Relaxed structures: P6/mmm NbAu2(11-20) on I4/mcm Co2B(101)

3 cells of NbAu2(11-20) on 4 of Co2B(101), with [1-10-1] along [1-1-1]; the film is strained by +1.6% and −4.9% in the plane and +1.9% along its normal. The learned potential PET-MAD placed the film on the substrate, for up to three pairs of terminations. DFT then relaxed up to 6 Å on each side of the interface, with the rest of the substrate held and the rest of the film rigid, and the same atoms of each slab alone.

The interface (30 Au, 28 B, 56 Co and 15 Nb atoms), relaxed in r2SCAN+rVV10:
129
Lattice="8.1425 0 0 2.2117 7.8363 0 0 0 35.84" pbc="T T F"
Co 2.08 3.617 7.019
Co 6.151 3.617 7.019
Co 3.186 7.536 7.019
Co 7.257 7.536 7.019
B 2.011 1.522 7.281
B 6.082 1.522 7.281
B 3.117 5.44 7.281
B 7.188 5.44 7.281
Co 4.046 2.024 7.543
Co 8.118 2.024 7.543
Co 5.152 5.943 7.543
Co 9.224 5.943 7.543
Co 2.941 0.182 8.625
Co 7.012 0.182 8.625
Co 4.046 4.101 8.625
Co 8.118 4.101 8.625
B 0.905 0.685 8.887
B 4.976 0.685 8.887
B 2.011 4.603 8.887
B 6.082 4.603 8.887
Co 1.942 2.508 9.149
Co 6.013 2.508 9.149
Co 3.047 6.426 9.149
Co 7.119 6.426 9.149
Co 3.94 1.944 10.23
Co 8.011 1.944 10.23
Co 5.046 5.862 10.23
Co 9.117 5.862 10.23
B 4.976 3.766 10.492
B 9.047 3.766 10.492
B 6.082 7.684 10.492
B 10.153 7.684 10.492
Co 1.835 0.351 10.754
Co 5.906 0.351 10.754
Co 2.941 4.269 10.754
Co 7.012 4.269 10.754
Co 1.835 2.427 11.836
Co 5.906 2.427 11.836
Co 2.941 6.345 11.836
Co 7.012 6.345 11.836
B 3.87 2.929 12.098
B 7.942 2.929 12.098
B 4.976 6.847 12.098
B 9.047 6.847 12.098
Co 3.801 0.834 12.36
Co 7.872 0.834 12.36
Co 4.907 4.752 12.36
Co 8.978 4.752 12.36
Co 2.828 4.187 13.438
Co 6.907 4.191 13.43
Co 1.727 0.269 13.457
Co 5.803 0.26 13.461
B 2.762 2.092 13.701
B 6.844 2.092 13.674
B 3.869 6.026 13.691
B 7.936 6.01 13.724
Co 4.792 2.584 13.948
Co 8.866 2.584 13.968
Co 5.907 6.517 13.97
Co 9.963 6.506 13.977
Co 3.69 0.748 15.043
Co 4.793 4.672 14.984
Co 7.752 0.741 15.051
Co 8.848 4.663 15.059
B 2.696 5.176 15.336
B 6.785 5.173 15.342
B 1.617 1.259 15.375
B 5.674 1.254 15.368
Co 6.778 3.041 15.538
Co 2.663 3.077 15.567
Co 3.783 6.982 15.59
Co 7.851 6.995 15.622
Co 4.676 2.595 16.623
Co 8.773 2.535 16.728
B 5.747 4.358 16.756
Co 9.825 6.45 16.767
Co 5.781 6.462 16.765
B 0.556 0.462 16.857
B 1.703 4.356 16.885
B 4.656 0.516 16.956
Co 2.632 0.879 17.127
Co 6.632 1.019 17.136
Co 3.73 4.816 17.054
Co 7.702 4.754 17.129
Au 3.655 6.866 18.676
Nb 4.769 2.048 19.024
Au 7.536 2.735 19.033
Nb 5.598 4.753 19.065
Nb 6.445 7.36 19.131
Au 2.726 4.253 19.245
Au 7.132 0.011 19.376
Au 1.858 1.683 19.355
Au 8.424 5.321 19.412
Au 4.551 6.684 21.361
Au 6.421 2.974 21.519
Au 5.669 0.37 21.592
Au 3.231 1.401 21.611
Nb 1.085 3.522 21.599
Au 3.974 4.031 21.599
Nb 0.358 0.935 21.699
Au 7.012 5.627 21.655
Nb 1.838 6.069 21.667
Au 6.902 0.064 23.949
Au 1.968 1.7 23.95
Au 7.64 2.677 23.949
Au 2.706 4.313 23.95
Au 8.377 5.289 23.949
Au 3.443 6.925 23.95
Nb 4.803 2.181 23.951
Nb 5.54 4.793 23.951
Nb 6.278 7.406 23.951
Au 5.695 0.411 26.294
Au 3.174 1.344 26.294
Au 6.433 3.023 26.294
Au 3.911 3.956 26.294
Au 7.17 5.635 26.294
Au 4.649 6.568 26.294
Nb 0.361 0.876 26.387
Nb 1.099 3.488 26.387
Nb 1.836 6.1 26.387
Nb 4.803 2.18 28.458
Nb 5.54 4.793 28.458
Nb 6.277 7.405 28.458
Au 6.847 0.14 28.817
Au 2.026 1.622 28.816
Au 7.584 2.752 28.817
Au 2.763 4.234 28.816
Au 8.322 5.364 28.817
Au 3.5 6.846 28.816

The strained slab of P6/mmm NbAu2(11-20) alone (30 Au and 15 Nb atoms), relaxed in r2SCAN+rVV10:
45
Lattice="8.1425 0 0 2.2117 7.8363 0 0 0 23.04" pbc="T T F"
Au 6.84 0.16 6.653
Au 1.997 1.628 6.653
Au 7.576 2.772 6.652
Au 2.733 4.241 6.652
Au 8.312 5.385 6.65
Au 3.472 6.853 6.651
Nb 4.786 2.201 6.991
Nb 5.523 4.813 6.99
Nb 6.261 7.424 6.99
Nb 0.347 0.895 8.993
Nb 1.084 3.507 8.989
Nb 1.821 6.12 8.985
Au 5.676 0.415 9.171
Au 3.159 1.373 9.171
Au 6.414 3.027 9.171
Au 3.896 3.985 9.171
Au 7.151 5.639 9.171
Au 4.633 6.597 9.171
Au 6.886 0.08 11.521
Au 1.952 1.716 11.522
Nb 4.787 2.197 11.523
Au 7.623 2.692 11.521
Au 2.689 4.328 11.522
Nb 5.524 4.809 11.523
Au 8.36 5.304 11.521
Au 3.426 6.94 11.522
Nb 6.261 7.421 11.523
Au 5.679 0.426 13.866
Au 3.157 1.359 13.866
Au 6.416 3.038 13.866
Au 3.895 3.971 13.866
Au 7.153 5.65 13.866
Au 4.632 6.583 13.866
Nb 0.345 0.891 13.959
Nb 1.082 3.503 13.959
Nb 1.819 6.116 13.959
Nb 4.786 2.196 16.03
Nb 5.523 4.808 16.03
Nb 6.261 7.42 16.03
Au 6.831 0.155 16.389
Au 2.009 1.638 16.388
Au 7.568 2.767 16.389
Au 2.746 4.25 16.388
Au 8.305 5.379 16.389
Au 3.483 6.862 16.388
